Tetragonal CuLu2PTe2 from first principles

This crystal was modelled from CuIn2PTe2 (I-4m2; itself a constructed crystal) by replacing In by Lu.

We optimised the atoms and lattice with plane-wave HSE06 in our DFT code, keeping the symmetry. For comparison we relaxed it with r2SCAN (our DFT code) and the hybrid HISS+SOC (our DFT code).

Computing times, on virtual CPUs of a shared AMD EPYC server
Method | k-points | One run
HSE06 (our DFT code) | 6×6×6 | 73 s on 6 CPUs
r2SCAN (our DFT code) | 6×6×6 | 66 s on 1 CPU
revTPSS (VASP) | 6×6×6 | not given
HISS+SOC (our DFT code) | 4×4×4 | 3.7 min on 8 CPUs
One run is the wall time to compute the 6-atom cell from scratch, at fixed geometry with those k-points, plus any analysis of its bands, orbitals and charges, which differs between methods. Semilocal runs correct the energies, forces and stresses of HISS+SOC (our DFT code) for a coarse k-mesh, and a single run's time leaves them out.

The formation energy's elemental references include orthorhombic P. HISS is a doubly range-separated hybrid on PBE, with exact exchange only at middle range.

The crystal is tetragonal (I-4m2). Its primitive cell in JSON:
{"lattice_angstrom": [[0.0, -4.4953, 0.0], [-4.4953, 0.0, 0.0], [2.2477, -2.2477, -9.369]], "species": ["P", "Cu", "Lu", "Lu", "Te", "Te"], "fractional": [[0.25, 0.25, 0.5], [0.0, 0.0, 0.0], [0.3283, 0.6717, 0.3434], [0.6717, 0.3283, 0.6566], [0.5745, 0.9255, 0.8511], [0.9255, 0.5745, 0.1489]]}

Lu has 2 P at 2.68 and 2 Te at 2.89 Å; Cu has 4 Te at 2.65 Å.

Property | HSE06 | r2SCAN | HISS+SOC
Band gap (eV) | 1.06 | 0.41 | 1.19
Formation energy (eV/atom) | −0.981 | −0.935 | n/a
Volume per atom (Å³) | 31.55 | 30.92 | 31.41
Harmonic-mean electron mass (m_e) | n/a | 1.086 | 0.981
Harmonic-mean hole mass (m_e) | n/a | 0.70 | 0.65
Highest TO phonon at Γ (cm⁻¹) | 282 | 285 | n/a

In HSE06 the gap is indirect. The machine-learned potential PET-OMAD-S disagrees on the formation energy, giving −0.647 eV/atom.

At 0 K, HSE06 finds no imaginary vibration at the zone centre, though the machine-learned potential PET-OMAD-S finds a vibration that is very soft or unstable.